Relaxed crystal structures

Hg2SnSiP4 (I-4), relaxed in r2SCAN:
{"group": "I-4", "cell": {"a": 5.782, "c": 11.119}, "sites": [["Hg", "2a", 0, 0, 0], ["Hg", "2c", 0, 0.5, 0.25], ["Sn", "2b", 0, 0, 0.5], ["Si", "2d", 0, 0.5, 0.75], ["P", "8g", 0.225, 0.2711, 0.6338]]}

Li2HgSnTe4 (I-4), relaxed in r2SCAN:
{"group": "I-4", "cell": {"a": 6.491, "c": 12.687}, "sites": [["Li", "2a", 0, 0, 0], ["Li", "2c", 0, 0.5, 0.25], ["Sn", "2b", 0, 0, 0.5], ["Hg", "2d", 0, 0.5, 0.75], ["Te", "8g", 0.2548, 0.2416, 0.6245]]}

Cu2MgSnTe4 (I-4), relaxed in r2SCAN:
{"group": "I-4", "cell": {"a": 6.211, "c": 12.423}, "sites": [["Cu", "2a", 0, 0, 0], ["Cu", "2c", 0, 0.5, 0.25], ["Sn", "2b", 0, 0, 0.5], ["Mg", "2d", 0, 0.5, 0.75], ["Te", "8g", 0.2797, 0.2506, 0.6267]]}

Li2Sn2Te3 (P-3m1), relaxed in r2SCAN:
{"group": "P-3m1", "cell": {"a": 4.516, "c": 11.479}, "sites": [["Te", "1a", 0, 0, 0], ["Te", "2d", "1/3", "2/3", 0.3297], ["Sn", "2d", "1/3", "2/3", 0.8408], ["Li", "2d", "1/3", "2/3", 0.5744]]}

Li2CaSn2Te4 (R-3m), relaxed in r2SCAN:
{"group": "R-3m", "cell": {"a": 4.557, "c": 44.679}, "sites": [["Ca", "3a", 0, 0, 0], ["Te", "6c", 0, 0, 0.2923], ["Te", "6c", 0, 0, 0.1244], ["Sn", "6c", 0, 0, 0.4159], ["Li", "6c", 0, 0, 0.1878]]}

Li2SrSn2Te4 (R-3m), relaxed in r2SCAN:
{"group": "R-3m", "cell": {"a": 4.615, "c": 45.293}, "sites": [["Sr", "3a", 0, 0, 0], ["Te", "6c", 0, 0, 0.2892], ["Te", "6c", 0, 0, 0.1253], ["Sn", "6c", 0, 0, 0.4177], ["Li", "6c", 0, 0, 0.1877]]}

Li2Ca2Sn2Te5 (P-3m1), relaxed in r2SCAN:
{"group": "P-3m1", "cell": {"a": 4.547, "c": 18.582}, "sites": [["Te", "1a", 0, 0, 0], ["Ca", "2d", "1/3", "2/3", 0.0983], ["Te", "2d", "1/3", "2/3", 0.8026], ["Sn", "2c", 0, 0, 0.2974], ["Te", "2d", "1/3", "2/3", 0.3984], ["Li", "2d", "1/3", "2/3", 0.5506]]}

Li2Ca2MgSn2Te6 (R-3m), relaxed in r2SCAN:
{"group": "R-3m", "cell": {"a": 4.482, "c": 65.993}, "sites": [["Mg", "3a", 0, 0, 0], ["Te", "6c", 0, 0, 0.3576], ["Sn", "6c", 0, 0, 0.2802], ["Te", "6c", 0, 0, 0.0815], ["Ca", "6c", 0, 0, 0.4432], ["Te", "6c", 0, 0, 0.1954], ["Li", "6c", 0, 0, 0.1526]]}

Li2Ca2Mg2Sn2Te7 (R-3m), relaxed in r2SCAN:
{"group": "R-3m", "cell": {"a": 4.439, "c": 76.46}, "sites": [["Te", "3a", 0, 0, 0], ["Mg", "6c", 0, 0, 0.3115], ["Te", "6c", 0, 0, 0.3762], ["Sn", "6c", 0, 0, 0.0679], ["Te", "6c", 0, 0, 0.2407], ["Ca", "6c", 0, 0, 0.4507], ["Te", "6c", 0, 0, 0.1418], ["Li", "6c", 0, 0, 0.1787]]}

Li2Ca2MgSn2Te6 (R3m), relaxed in r2SCAN:
{"group": "R3m", "cell": {"a": 4.477, "c": 65.933}, "sites": [["Sn", "3a", 0, 0, 0], ["Te", "3a", 0, 0, 0.362], ["Mg", "3a", 0, 0, 0.7199], ["Te", "3a", 0, 0, 0.0777], ["Ca", "3a", 0, 0, 0.4396], ["Te", "3a", 0, 0, 0.8011], ["Li", "3a", 0, 0, 0.8439], ["Te", "3a", 0, 0, 0.6386], ["Sn", "3a", 0, 0, 0.2773], ["Te", "3a", 0, 0, 0.9154], ["Ca", "3a", 0, 0, 0.5535], ["Te", "3a", 0, 0, 0.192], ["Li", "3a", 0, 0, 0.1491]]}

Li2Ca2MgSn2Te6 (R3m), relaxed in r2SCAN:
{"group": "R3m", "cell": {"a": 4.552, "c": 67.138}, "sites": [["Te", "3a", 0, 0, 0], ["Sn", "3a", 0, 0, 0.6925], ["Te", "3a", 0, 0, 0.3888], ["Ca", "3a", 0, 0, 0.0811], ["Te", "3a", 0, 0, 0.7767], ["Li", "3a", 0, 0, 0.4565], ["Mg", "3a", 0, 0, 0.8197], ["Te", "3a", 0, 0, 0.4986], ["Li", "3a", 0, 0, 0.5416], ["Sn", "3a", 0, 0, 0.3048], ["Te", "3a", 0, 0, 0.6119], ["Ca", "3a", 0, 0, 0.9158], ["Te", "3a", 0, 0, 0.2233]]}
